Relaxed crystal structures

FeGa (P4/mmm), relaxed in r2SCAN:
{"group": "P4/mmm", "cell": {"a": 3.139, "c": 2.648}, "sites": [["Fe", "1a", 0, 0, 0], ["Ga", "1d", 0.5, 0.5, 0.5]]}

Fe4GaSb3 (P63/mmc), relaxed in r2SCAN:
{"group": "P6_3/mmc", "cell": {"a": 8.008, "c": 5.136}, "sites": [["Fe", "2a", 0, 0, 0], ["Fe", "6g", 0.5, 0, 0], ["Ga", "2d", "1/3", "2/3", 0.75], ["Sb", "6h", 0.1702, 0.3404, 0.25]]}

Fe2GaGe (I4/mmm), relaxed in r2SCAN:
{"group": "I4/mmm", "cell": {"a": 4.403, "c": 5.384}, "sites": [["Fe", "4d", 0, 0.5, 0.25], ["Ga", "2a", 0, 0, 0], ["Ge", "2b", 0, 0, 0.5]]}

Mn2Fe3Ga (P-3m1), relaxed in r2SCAN:
{"group": "P-3m1", "cell": {"a": 4.089, "c": 5.051}, "sites": [["Ga", "1a", 0, 0, 0], ["Fe", "1b", 0, 0, 0.5], ["Fe", "2d", "1/3", "2/3", 0.182], ["Mn", "2d", "1/3", "2/3", 0.6759]]}

Fe2IrGa (P4/mmm), relaxed in r2SCAN:
{"group": "P4/mmm", "cell": {"a": 3.67, "c": 3.907}, "sites": [["Ga", "1a", 0, 0, 0], ["Ir", "1c", 0.5, 0.5, 0], ["Fe", "2e", 0, 0.5, 0.5]]}

Ta2Fe3Ga (R-3m), relaxed in r2SCAN:
{"group": "R-3m", "cell": {"a": 4.837, "c": 12.171}, "sites": [["Ga", "3a", 0, 0, 0], ["Fe", "9d", 0.5, 0, 0.5], ["Ta", "6c", 0, 0, 0.3766]]}

FeGa (P63/mmc), relaxed in r2SCAN:
{"group": "P6_3/mmc", "cell": {"a": 2.719, "c": 8.236}, "sites": [["Fe", "2a", 0, 0, 0], ["Ga", "2c", "1/3", "2/3", 0.25]]}

Fe3GaAs2 (R-3m), relaxed in r2SCAN:
{"group": "R-3m", "cell": {"a": 4.083, "c": 18.571}, "sites": [["Fe", "3a", 0, 0, 0], ["Fe", "6c", 0, 0, 0.136], ["Ga", "3b", 0, 0, 0.5], ["As", "6c", 0, 0, 0.2693]]}

Fe2GaAl (I4/mmm), relaxed in r2SCAN:
{"group": "I4/mmm", "cell": {"a": 3.849, "c": 6.838}, "sites": [["Fe", "4d", 0, 0.5, 0.25], ["Ga", "2a", 0, 0, 0], ["Al", "2b", 0, 0, 0.5]]}
